Relaxed structures: amorphous SiO2/HfO2 with an oxide layer of 75% Po and 25% Sr

Each slab has the added oxide between SiO2 below and HfO2 above. Learned potentials melted, quenched and relaxed it. DFT then relaxed only its middle, for up to 12 steps.

A slab (Hf24O110Po6Si24Sr2), relaxed in r2SCAN:
166
Lattice="10.5 0 0 0 10.5 0 0 0 30" pbc="T T F"
O 7.487 4.775 5.423
O 4.785 4.361 5.532
O 6.222 2.207 5.695
O 2.153 3.563 5.892
O 9.976 4.324 5.856
O 9.567 6.902 5.888
Si 6.265 3.812 5.981
O 1.538 8.068 6.108
O 0.274 1.742 6.181
Si 8.825 5.439 6.185
O 8.296 1.01 6.348
O 9.984 9.557 6.277
O 6.051 10.086 6.255
Si 0.625 3.317 6.426
Si 3.409 4.463 6.415
O 2.889 5.972 6.436
O 4.306 8.141 6.512
Si 10.488 8.053 6.626
Si 6.728 1.001 6.678
Si 9.77 0.587 6.769
Si 2.859 7.511 6.876
Si 5.507 8.925 7.258
O 6.395 3.799 7.601
O 8.242 5.737 7.672
O 6.797 7.999 7.696
O 3.838 4.085 7.949
O 0.604 3.731 7.98
O 6.477 1.127 8.306
O 0.049 7.833 8.277
O 9.853 0.628 8.376
Si 7.15 6.618 8.489
O 2.609 7.785 8.46
Si 5.287 4.387 8.611
O 4.895 9.647 8.576
O 5.663 5.964 8.677
Si 1.282 8.068 9.317
Si 5.941 0.076 9.482
O 1.41 1.763 9.529
Si 0.847 3.291 9.496
Si 0.347 0.513 9.682
O 1.134 9.603 9.804
O 7.639 6.947 9.998
O 5.265 3.751 10.065
O 1.778 4.422 10.124
O 7.069 9.56 10.1
O 9.955 3.294 10.362
O 1.401 7.022 10.56
O 5.361 0.975 10.664
Si 7.445 8.27 11.049
O 10.043 0.788 11.059
Si 1.954 5.598 11.211
Po 7.591 4.18 11.269
Si 4.52 4.081 11.511
O 3.584 5.412 11.47
Si 9.922 2.269 11.733
O 8.768 8.387 11.907
O 3.875 2.7 11.977
O 6.153 7.964 12.016
Si 4.853 1.323 12.211
O 8.372 2.578 12.201
O 5.879 4.53 12.316
O 8.391 5.479 12.525
O 1.243 5.541 12.628
O 4.077 0.036 12.733
O 0.487 2.719 12.791
O 6.006 1.911 13.163
Po 10.314 7.375 13.205
Si 5.818 7.903 13.616
O 4.181 7.926 13.943
Si 7.834 5.558 14.135
O 6.559 6.56 14.219
O 9.947 9.124 14.314
Po 2.942 5.981 14.534
O 6.342 9.211 14.465
O 9.24 6.284 14.644
O 7.531 4.108 14.699
O 1.381 7.256 14.671
Hf 3.895 9.92 14.674
O 10.243 1.177 14.761
Po 10.419 3.223 14.92
O 1.956 10.116 14.927
Hf 5.852 2.69 15.103
Si 0.39 10.228 15.197
O 4.656 1.057 15.276
O 1.766 4.12 15.324
O 4.471 4.014 15.559
Po 8.046 9.535 15.82
O 2.98 6.214 16.493
O 4.207 9.081 16.546
O 6.857 2.191 16.72
O 8.044 7.771 16.691
O 10.296 9.851 16.67
O 10.23 2.923 16.942
Hf 3.138 4.133 17.149
O 6.706 10.096 17.297
Sr 0.2 7.205 17.433
Si 5.292 9.316 17.629
O 2.686 2.308 17.727
O 5.633 7.922 18.43
Po 0.128 1.501 18.454
O 4.575 4.673 18.524
O 1.789 4.934 18.533
Hf 7.016 1.612 18.594
O 8.695 5.643 18.783
Sr 3.421 6.857 18.817
Hf 7.62 7.27 18.767
O 4.882 10.342 18.829
O 8.768 0.535 18.901
O 1.887 0.247 19.081
O 9.164 8.369 19.087
Hf 3.537 1.409 19.346
O 8.058 2.952 19.304
O 1.381 7.968 19.29
O 5.423 2.323 19.493
O 0.194 2.898 19.983
Hf 8.76 4.413 20.324
Hf 5.008 4.145 20.399
Hf 1.664 4.343 20.441
O 3.205 2.945 20.529
Hf 1.862 9.34 20.509
Hf 8.671 9.687 20.486
O 7.089 8.151 20.552
Hf 5.325 9.229 20.622
O 3.666 8.25 20.651
O 6.861 5.138 20.825
O 6.917 0.243 20.88
O 3.454 5.394 20.924
O 3.589 0.216 21.011
O 10.474 5.356 20.981
O 0.003 10.33 20.977
O 1.72 4.197 22.614
O 5.223 4.194 22.612
O 8.718 4.196 22.611
O 1.725 9.447 22.618
O 5.218 9.446 22.612
O 8.72 9.445 22.615
O 1.72 1.475 22.81
O 5.218 1.474 22.811
O 8.72 1.472 22.808
O 1.721 6.725 22.808
O 5.221 6.723 22.806
O 8.721 6.724 22.809
Hf 3.469 0.36 23.1
Hf 6.968 0.361 23.096
Hf 10.47 0.362 23.099
Hf 3.47 5.611 23.095
Hf 6.97 5.611 23.095
Hf 10.47 5.612 23.096
Hf 1.72 2.948 24.199
Hf 5.22 2.948 24.199
Hf 8.719 2.949 24.196
Hf 1.722 8.196 24.201
Hf 5.221 8.197 24.197
Hf 8.721 8.197 24.2
O 3.468 1.801 24.625
O 6.97 1.802 24.621
O 10.469 1.803 24.623
O 3.471 4.243 24.57
O 6.97 4.245 24.573
O 10.467 4.244 24.57
O 3.472 7.05 24.621
O 6.971 7.052 24.621
O 10.471 7.052 24.623
O 3.473 9.492 24.576
O 6.967 9.494 24.571
O 10.469 9.493 24.574

A slab (Hf24O110Po6Si24Sr2), relaxed in r2SCAN:
166
Lattice="10.5 0 0 0 10.5 0 0 0 30" pbc="T T F"
O 8.751 1.072 5.486
O 0.899 1.515 5.603
O 9.747 3.645 5.694
O 7.981 8.925 5.764
O 6.188 0.344 5.964
O 3.649 1.097 6.018
O 9.071 6.394 5.97
Si 9.928 2.061 6.074
Si 7.746 10.481 6.203
O 7.373 4.471 6.343
Si 8.949 4.845 6.475
Si 2.13 1.106 6.601
Si 8.864 7.868 6.645
O 10.311 8.581 6.724
Si 5.07 1.144 6.816
O 5.533 2.681 6.983
O 1.906 10.106 7.178
Si 6.373 3.944 7.493
O 9.815 1.931 7.703
O 2.064 2.247 7.735
O 8.029 0.079 7.809
O 5.334 5.141 7.834
Si 0.784 9.171 7.861
O 9.45 4.824 8.032
O 8.181 7.773 8.13
O 4.922 0.519 8.316
O 1.421 7.861 8.547
Si 9.256 0.728 8.642
O 7.304 3.575 8.787
O 10.433 10.126 8.873
O 3.167 4.187 8.983
Si 4.35 5.271 9.102
Si 2.384 2.801 9.198
O 3.718 6.763 9.182
Si 8.503 4.578 9.336
Si 7.77 7.551 9.665
Si 2.195 7.176 9.771
O 6.183 7.867 9.824
Si 4.685 0.752 9.86
O 7.908 5.97 9.903
O 8.729 1.331 10
O 3.324 1.654 9.973
O 1.389 5.844 10.212
O 1.32 3.16 10.395
O 6.045 1.337 10.502
O 5.013 4.707 10.521
O 4.482 9.784 10.497
O 9.343 3.993 10.553
O 8.617 8.484 10.698
O 2.064 8.247 10.986
Si 5.272 8.459 11.004
Si 7.546 1.499 11.088
Si 1.414 4.616 11.267
O 4.245 7.536 11.834
O 7.632 2.867 11.874
Si 4.439 4.1 11.968
O 2.86 4.574 12.017
Si 8.918 9.43 12.021
O 7.895 0.255 12.083
Si 8.989 3.894 12.172
O 6.27 8.861 12.194
O 10.393 9.915 12.24
O 4.395 2.545 12.447
O 0.254 4.778 12.389
Si 2.894 8.316 12.41
Sr 1.454 1.137 12.501
O 8.07 5.135 12.765
O 3.177 9.857 12.89
O 5.362 4.858 13.082
O 9.681 2.866 13.263
O 8.417 8.637 13.402
Po 5.088 0.539 13.492
O 2.292 7.473 13.614
Si 6.773 5.326 13.71
Si 6.815 8.423 13.662
O 6.617 6.899 14.09
Po 0.37 6.851 14.258
O 6.721 1.531 14.525
O 5.909 9.346 14.639
Po 8.762 1.076 14.681
O 0.874 1.689 14.848
Hf 0.128 3.695 15.01
O 9.485 5.362 15.038
O 4.058 1.167 15.082
O 1.512 5.356 15.139
O 6.827 4.668 15.213
Po 5.202 3.065 15.617
O 0.378 7.973 15.898
O 8.579 10.017 15.909
O 9.035 2.694 15.958
O 3.497 3.893 16.36
Po 7.856 5.966 16.78
Po 1.945 1.264 16.867
O 0.802 3.502 16.954
Sr 4.759 8.663 17.011
O 2.336 9.744 17.112
Hf 2.13 5.073 17.189
O 7.164 7.929 17.203
O 5.739 2.456 17.375
O 2.945 6.947 17.697
Hf 7.975 9.69 17.747
Hf 1.012 8.206 17.788
O 8.102 1.214 17.926
O 6.346 5.421 17.993
O 0.28 1.051 18.083
O 9.015 4.796 18.052
O 0.563 6.255 18.119
Hf 9.383 2.759 18.166
O 6.107 10.23 18.314
O 3.232 1.497 18.624
O 9.735 9.019 18.566
O 2.901 4.553 19.045
Hf 6.386 1.623 19.069
O 7.744 3.132 19.491
O 4.134 8.481 19.49
O 0.147 3.425 19.611
O 1.546 9.024 19.642
Hf 10.298 5.301 19.837
Hf 3.347 6.642 19.75
O 5.239 3.344 19.946
Hf 6.747 4.843 19.91
Hf 3.295 10.174 19.949
Hf 10.447 10.444 19.953
Hf 3.38 2.896 20.093
O 8.702 0.676 20.378
O 8.465 5.936 20.412
O 5.083 6.03 20.444
O 4.833 0.945 20.463
O 1.675 1.001 20.52
O 1.52 6.262 20.519
O 3.306 4.793 22.086
O 6.807 4.794 22.083
O 10.314 4.801 22.088
O 3.307 10.045 22.081
O 6.811 10.044 22.082
O 10.306 10.05 22.083
O 3.308 2.071 22.278
O 6.811 2.071 22.277
O 10.309 2.078 22.274
O 3.309 7.32 22.28
O 6.81 7.32 22.278
O 10.31 7.326 22.277
Hf 1.557 0.96 22.564
Hf 5.058 0.958 22.565
Hf 8.561 0.958 22.567
Hf 1.559 6.208 22.572
Hf 5.059 6.207 22.569
Hf 8.561 6.209 22.568
Hf 3.308 3.542 23.669
Hf 6.81 3.542 23.667
Hf 10.31 3.544 23.669
Hf 3.31 8.794 23.666
Hf 6.811 8.793 23.666
Hf 10.31 8.796 23.667
O 1.559 4.837 24.048
O 5.057 4.835 24.041
O 8.556 4.836 24.039
O 1.558 10.088 24.036
O 5.059 10.086 24.038
O 8.557 10.087 24.042
O 1.557 2.394 24.093
O 5.059 2.394 24.091
O 8.561 2.395 24.095
O 1.559 7.648 24.096
O 5.06 7.645 24.092
O 8.561 7.645 24.094

A slab (Hf24O110Po6Si24Sr2), relaxed in r2SCAN:
166
Lattice="10.5 0 0 0 10.5 0 0 0 30" pbc="T T F"
O 8.5 3.417 5.116
O 6.526 1.433 5.634
Si 7.221 2.867 6.035
O 3.839 0.305 6.204
O 5.876 3.805 6.248
Si 9.366 3.855 6.505
Si 5.399 0.698 6.6
O 0.466 3.497 6.725
O 9.153 5.465 6.657
O 6.089 9.77 6.868
O 1.533 9.385 7.055
O 3.312 3.668 7.348
Si 2.679 0.043 7.351
O 8.234 2.994 7.387
O 7.688 7.738 7.446
O 1.906 1.447 7.583
Si 4.943 3.433 7.559
Si 1.785 3.06 7.65
O 5.182 1.82 7.79
Si 8.811 6.591 7.778
O 10.291 7.312 7.97
Si 6.584 8.789 8.035
Si 1.046 8.331 8.234
O 5.672 4.279 8.738
O 2.461 7.602 8.677
O 5.242 8.067 8.658
O 3.459 9.999 8.697
O 8.081 5.749 8.976
O 1.367 3.552 9.146
O 7.314 9.8 9.084
Si 3.756 8.474 9.229
O 0.505 9.265 9.448
Si 6.81 4.957 9.717
O 7.379 3.819 10.732
Si 1.871 3.973 10.658
O 6.033 5.988 10.711
Si 7.446 9.681 10.688
O 3.607 8.294 10.79
Si 0.049 9.797 10.866
O 8.969 9.974 11.1
O 6.366 0.23 11.242
O 0.648 0.745 11.183
O 3.379 3.64 11.189
O 1.403 5.45 11.211
O 7.189 8.193 11.228
O 0.889 3.128 11.58
O 9 2.19 11.945
Si 6.401 6.98 11.943
O 9.405 4.859 11.964
O 0.72 8.873 11.956
Si 0.076 1.896 12.124
Si 8.306 3.673 12.05
Si 3.854 8.487 12.357
O 5.045 2.032 12.525
Si 0.348 5.338 12.492
Si 5.445 0.475 12.554
O 4.088 10.069 12.556
Si 4.016 3.271 12.695
O 5.123 7.585 12.712
O 7.292 6.327 13.115
O 0.218 6.771 13.194
O 2.671 7.891 13.308
Si 1.033 8.134 13.318
O 7.653 3.634 13.544
O 4.691 4.519 13.466
O 0.387 1.831 13.734
O 2.829 2.727 13.686
O 0.88 4.467 13.757
O 6.313 10.412 13.788
Si 1.36 3.027 14.349
Po 8.312 0.451 14.741
O 0.72 8.94 14.653
Po 7.005 5.171 14.774
Po 3.312 5.441 15.197
O 8.832 5.868 15.366
O 4.844 6.719 15.442
O 3.42 10.347 15.439
O 6.698 1.297 15.782
O 1.533 3.243 15.918
O 8.082 9.376 15.891
Po 5.315 9.833 16.035
Hf 2.115 8.836 16.142
O 9.272 1.625 16.184
O 2.004 6.769 16.261
O 4.168 4.68 16.89
O 6.889 7.041 16.897
Po 8.875 7.253 16.927
Sr 3.126 1.886 17.098
O 7.469 3.859 17.181
O 3.974 8.526 17.186
O 1.032 9.739 17.385
Po 7.805 1.936 17.555
Hf 4.932 6.755 17.607
O 5.022 0.41 17.701
Sr 1.126 4.901 18.186
O 9.198 5.744 18.358
O 3.347 6.108 18.923
O 9.254 2.991 19.023
O 9.942 8.194 19.039
O 2.596 0.587 19.106
O 6.02 5.628 19.085
O 5.59 8.121 19.071
O 2.8 3.284 19.159
O 6.055 3.087 19.325
Hf 7.803 4.534 19.355
Hf 0.837 9.747 19.422
O 9.227 0.172 19.507
O 2.595 8.616 19.455
Hf 4.32 9.816 19.453
O 6.485 0.069 19.744
Hf 4.4 4.437 19.664
O 0.963 6.066 20.447
Si 7.935 10.193 20.379
Hf 2.515 1.959 20.717
O 7.948 6.154 20.694
Hf 9.805 7.142 20.693
O 0.807 0.785 20.809
Hf 9.689 2.056 20.816
Hf 2.68 7.123 20.751
Hf 6.058 7.131 20.764
O 4.328 0.803 20.881
Hf 6.078 1.836 20.908
O 4.434 5.937 21.14
O 7.908 8.728 21.099
O 0.837 3.242 21.229
O 7.899 3.441 21.183
O 0.796 8.559 21.247
O 4.464 8.573 21.249
O 4.369 3.266 21.296
O 7.948 0.904 21.477
O 2.635 2.194 22.899
O 6.131 2.197 22.901
O 9.637 2.201 22.897
O 2.636 7.445 22.89
O 6.136 7.449 22.894
O 9.636 7.451 22.898
O 2.635 4.719 23.086
O 6.137 4.724 23.089
O 9.634 4.728 23.095
O 2.637 9.972 23.092
O 6.138 9.976 23.087
O 9.637 9.977 23.084
Hf 0.883 3.609 23.381
Hf 4.386 3.605 23.38
Hf 7.886 3.611 23.382
Hf 0.886 8.859 23.376
Hf 4.388 8.859 23.376
Hf 7.887 8.86 23.377
Hf 2.636 0.942 24.483
Hf 6.137 0.942 24.482
Hf 9.638 0.944 24.479
Hf 2.637 6.193 24.474
Hf 6.137 6.195 24.477
Hf 9.637 6.198 24.483
O 0.888 7.488 24.849
O 4.385 7.487 24.848
O 0.882 2.236 24.855
O 4.382 2.238 24.859
O 7.888 2.236 24.852
O 0.888 5.047 24.906
O 4.386 5.046 24.9
O 7.884 5.048 24.911
O 7.886 7.49 24.85
O 0.885 10.294 24.905
O 4.389 10.296 24.904
O 7.887 10.294 24.905

A slab (Hf24O110Po6Si24Sr2), relaxed in r2SCAN:
166
Lattice="10.5 0 0 0 10.5 0 0 0 29" pbc="T T F"
O 1.021 2.878 5.13
O 8.848 3.365 5.109
O 9.662 0.844 5.26
O 3.728 3.622 5.295
O 1.872 5.429 5.316
O 8.555 5.945 5.339
O 8.934 8.699 5.257
O 5.6 1.878 5.598
Si 10.038 2.383 5.649
O 6.349 4.383 5.591
Si 2.183 3.877 5.725
Si 7.954 4.515 5.856
O 3.03 7.819 5.944
Si 5.149 3.364 6.043
Si 8.817 10.15 5.992
Si 9.135 7.288 6.058
O 4.617 9.996 6.112
O 7.244 10.468 6.108
O 0.26 7.228 6.236
Si 1.817 6.752 6.271
Si 5.798 0.552 6.488
Si 4.233 8.568 6.778
O 5.679 7.827 6.973
O 10.024 2.492 7.277
O 2.139 3.711 7.346
O 8.223 7.359 7.417
O 8.171 4.303 7.471
O 9.385 9.998 7.493
O 2.434 0.864 7.703
O 4.959 3.397 7.671
O 2.187 6.271 7.783
O 5.723 0.973 8.07
Si 6.803 7.678 8.142
Si 9.48 3.697 8.219
O 0.044 4.913 8.322
O 3.749 8.803 8.292
O 1.15 9.013 8.29
Si 1.66 4.864 8.378
Si 5.184 2.326 8.85
Si 10.202 9.527 8.774
O 6.333 6.457 9.108
O 6.979 8.981 9.066
Si 2.53 1.186 9.197
Si 2.462 8.893 9.246
O 3.913 1.891 9.735
O 9.34 2.981 9.679
O 10.085 0.34 9.771
O 2.36 4.871 9.811
O 1.393 2.157 9.91
O 9.647 8.42 9.854
O 6.142 2.893 10.04
O 2.591 10.246 10.166
Si 10.363 1.842 10.273
O 2.428 7.627 10.282
Si 6.394 6.587 10.706
Po 5.983 9.796 10.714
Si 2.128 6.129 10.816
O 7.939 6.961 11.143
O 0.565 6.004 11.206
Si 8.821 8.352 11.228
O 5.511 7.874 11.264
O 6.064 5.204 11.379
Si 6.011 3.575 11.543
O 7.85 9.63 11.589
O 10.216 1.946 11.911
O 3.125 5.737 12.015
O 4.484 3.381 12.17
O 7.136 2.988 12.469
O 1.988 3.284 12.558
O 9.685 7.953 12.585
Po 9.677 5.805 12.664
O 5.4 10.379 12.707
Si 3.267 4.299 12.764
Po 3.471 0.812 13.104
Si 0.735 2.421 13.132
O 1.31 1.023 13.767
Sr 8.234 1.642 13.917
O 0.64 6.126 14.021
O 10.269 3.35 14.051
O 3.294 4.734 14.296
O 5.943 4.976 14.316
O 3.446 9.702 14.418
O 4.063 1.9 14.613
O 8.543 5.753 14.655
Po 5.39 8.857 14.743
Sr 0.657 8.847 14.822
Si 7.254 4.972 15.236
O 4.224 7.402 15.435
O 8.998 10.048 15.375
O 6.196 0.342 15.589
Hf 4.489 5.418 15.647
Po 0.229 5.024 15.774
O 7.644 3.499 15.874
O 1.759 3.806 16.255
Hf 4.958 1.848 16.389
O 6.594 5.806 16.506
O 1.099 6.825 16.48
O 6.611 8.457 16.578
O 4.559 3.691 16.657
Po 7.817 10.117 16.977
O 3.627 1.538 17.806
O 9.073 1.886 17.772
O 8.986 5.289 17.803
O 3.692 5.592 17.813
O 8.788 8.373 17.837
Hf 7.814 3.425 17.989
Hf 2.582 3.475 18.033
O 3.229 8.582 17.958
O 6.241 2.151 18.1
Hf 7.423 6.808 18.076
Hf 2.168 6.951 18.208
O 1.314 4.992 18.701
O 0.441 10.23 18.789
O 6.63 4.848 18.969
O 5.771 10.247 18.98
O 1.29 2.439 19.061
O 5.837 7.267 19.165
Hf 10.143 1.478 19.399
Hf 4.468 8.817 19.444
Hf 4.793 1.415 19.495
Hf 4.833 5.408 19.533
Hf 10.056 5.367 19.549
O 0.631 7.248 19.481
Hf 9.848 8.826 19.524
O 3.916 3.515 19.775
O 8.975 3.516 19.862
O 3.428 6.932 20.047
O 8.618 6.882 19.951
O 3.475 0.012 20.094
O 8.714 10.468 20.056
O 9.94 1.726 21.632
O 9.941 5.221 21.636
O 4.694 8.723 21.65
O 9.941 8.727 21.634
O 4.693 1.729 21.651
O 4.691 5.228 21.651
O 2.165 1.725 21.839
O 7.412 1.722 21.835
O 2.167 5.221 21.841
O 7.412 5.224 21.829
O 2.168 8.726 21.84
O 7.413 8.722 21.826
Hf 3.283 3.473 22.137
Hf 8.53 3.474 22.114
Hf 3.284 6.975 22.134
Hf 8.531 6.973 22.114
Hf 3.281 10.476 22.133
Hf 8.529 10.473 22.113
Hf 0.689 1.723 23.222
Hf 5.948 1.721 23.233
Hf 0.693 5.22 23.224
Hf 5.948 5.223 23.23
Hf 0.692 8.724 23.221
Hf 5.95 8.72 23.229
O 4.654 3.477 23.61
O 7.096 3.474 23.647
O 9.898 3.472 23.589
O 4.652 6.974 23.61
O 7.097 6.973 23.645
O 9.899 6.974 23.588
O 4.652 10.476 23.605
O 7.096 10.467 23.647
O 9.896 10.479 23.587
O 1.84 3.47 23.658
O 1.839 6.973 23.651
O 1.838 10.473 23.654

A slab (Hf24O110Po6Si24Sr2), relaxed in r2SCAN:
166
Lattice="10.5 0 0 0 10.5 0 0 0 30" pbc="T T F"
O 0.058 4.29 5.391
O 0.013 8.662 5.383
O 9.067 2.102 5.499
O 8.322 10.027 5.461
O 1.52 6.485 5.633
O 8.272 7.332 5.656
O 2.578 8.879 5.722
O 6.614 1.457 5.78
O 2.605 4.09 5.755
O 8.034 4.657 5.853
Si 9.034 8.709 6.032
Si 8.101 0.973 6.135
Si 9.26 3.594 6.059
Si 1.323 4.971 6.13
Si 1.286 8.006 6.111
O 4.821 10.1 6.146
O 4.25 2.17 6.239
O 4.728 7.453 6.277
Si 5.319 1.043 6.636
O 4.949 4.838 6.578
Si 3.943 8.838 6.572
Si 3.852 3.66 6.668
Si 8.076 6.075 6.66
Si 5.199 6.271 7.282
O 6.773 6.34 7.544
O 9.481 3.463 7.677
O 9.29 6.03 7.741
O 1.049 8.034 7.723
O 9.126 8.83 7.657
O 8.233 0.871 7.758
O 1.112 4.947 7.758
O 5.707 0.946 8.226
O 3.523 3.583 8.228
O 3.565 8.89 8.151
Si 10.117 4.784 8.381
O 4.507 6.543 8.73
Si 10.39 8.672 8.659
Si 7.152 0.854 8.977
O 1.491 1.993 9.005
O 0.46 10.058 9.29
Si 3.813 7.885 9.379
Si 2.764 2.943 9.503
O 9.885 4.718 9.948
O 10.007 7.71 9.89
O 7.344 2.144 9.952
O 7.345 10.061 9.967
Si 0.755 0.953 10.052
O 2.547 7.375 10.247
O 4.098 2.4 10.299
O 7.172 5.007 10.306
O 4.709 8.78 10.381
O 9.829 1.568 10.458
O 2.098 4.055 10.49
Po 5.288 4.133 10.848
Si 8.642 4.892 10.987
Si 8.47 2.012 11.152
O 1.631 0.793 11.409
Si 9.791 7.601 11.491
Si 7.545 9.825 11.591
O 8.596 3.468 11.827
O 8.981 6.233 11.835
Si 2.362 7.206 11.866
O 8.796 8.837 11.906
Si 4.555 9.331 11.907
Si 1.944 4.201 12.142
O 4.019 0.331 12.197
O 7.937 0.831 12.15
O 0.793 7.623 12.181
O 2.743 5.686 12.325
O 6.16 9.354 12.326
O 5.895 3.416 12.484
Si 2.658 1.217 12.639
O 3.462 8.248 12.553
O 2.769 2.865 12.68
O 0.515 4.376 12.758
O 2.425 0.679 14.14
O 0.023 1.919 14.115
Po 6.261 1.729 14.391
Po 9.578 3.608 14.371
O 5.158 3.148 15.224
O 7.981 2.295 15.26
Po 1.523 8.5 15.356
O 0.346 6.949 15.595
O 6.146 0.19 15.655
Po 1.43 1.367 15.936
O 0.223 10.078 15.922
O 0.05 3.963 16.065
O 8.173 5.749 16.343
O 3.022 7.691 16.407
O 2.725 10.469 16.821
O 6.266 7.86 16.91
Po 4.806 9.25 16.926
O 2.9 2.814 17.038
Hf 9.95 5.796 17
Sr 8.27 0.105 17.136
Hf 4.793 3.605 17.126
O 6.278 4.763 17.901
O 5.816 2.214 18.029
O 9.264 7.45 18.018
Hf 7.278 6.648 18.091
O 0.867 5.029 18.446
O 0.997 8.671 18.428
O 1.163 1.418 18.485
O 3.683 4.68 18.514
O 5.942 10.104 18.492
O 8.693 2.057 18.639
Hf 1.958 3.394 18.834
O 8.707 5.114 18.828
Sr 2.441 6.85 18.78
O 3.891 8.805 18.889
Hf 2.201 10.141 18.912
Hf 7.487 3.488 19.035
O 9.304 10.208 19.195
O 5.555 6.599 19.633
Hf 5.402 1.225 19.785
O 7.61 7.991 19.75
Hf 9.81 8.407 19.776
O 3.558 0.822 20.045
Hf 10.158 1.246 20.083
O 0.323 3.214 20.099
Hf 5.687 8.597 20.254
O 5.872 3.161 20.432
Hf 4.569 4.991 20.383
Hf 10.033 5.06 20.413
O 0.443 6.846 20.466
O 2.979 3.535 20.625
O 1.075 10.032 20.605
O 6.503 10.436 20.79
O 8.29 3.735 20.896
O 3.217 6.216 21.071
O 9.003 1.013 21.717
O 4.129 9.113 21.838
O 1.065 1.527 21.945
O 0.805 4.767 22.094
O 9.042 5.82 22.104
O 5.625 5.034 22.22
O 9.214 8.651 22.16
O 6.53 8.409 22.302
Hf 2.133 3.203 22.466
Hf 7.117 3.516 22.487
Hf 2.418 10.358 22.501
O 6.422 1.594 22.642
Hf 7.559 10.254 22.569
Hf 2.025 6.465 22.723
O 1.567 8.434 22.838
O 3.446 1.754 22.993
Hf 7.696 6.938 23.249
Hf 10.116 1.439 23.412
O 8.75 2.934 23.533
O 3.061 4.66 23.472
Hf 9.905 4.747 23.629
Hf 4.904 8.574 23.704
O 7.627 5.01 23.935
O 3.608 6.988 23.93
Hf 10.289 8.718 23.87
Hf 4.915 5.247 24.035
O 0.937 10.49 24.022
Hf 5.032 1.345 24.075
O 0.713 3.128 24.055
O 0.488 6.407 24.115
O 8.939 10.396 24.077
O 3.71 10.137 24.234
O 6.223 10.155 24.195
O 5.362 3.295 24.549
O 5.993 6.96 24.468
O 8.755 7.696 24.642
